Relaxed crystal structures

MoO2(NO3)2 (P21/c), relaxed in r2SCAN+rVV10:
{"group": "P2_1/c", "cell": {"a": 8.293, "b": 5.155, "c": 14.61, "beta": 111.8}, "sites": [["Mo", "4e", 0.0618, 0.141, 0.1714], ["N", "4e", 0.2234, 0.6689, 0.9571], ["N", "4e", 0.3541, 0.1283, 0.7736], ["O", "4e", 0.022, 0.6282, 0.733], ["O", "4e", 0.0757, 0.5519, 0.9286], ["O", "4e", 0.1359, 0.0098, 0.0898], ["O", "4e", 0.2092, 0.6103, 0.4113], ["O", "4e", 0.2403, 0.0321, 0.695], ["O", "4e", 0.3037, 0.149, 0.2947], ["O", "4e", 0.3536, 0.5878, 0.0159], ["O", "4e", 0.4872, 0.0265, 0.821]]}
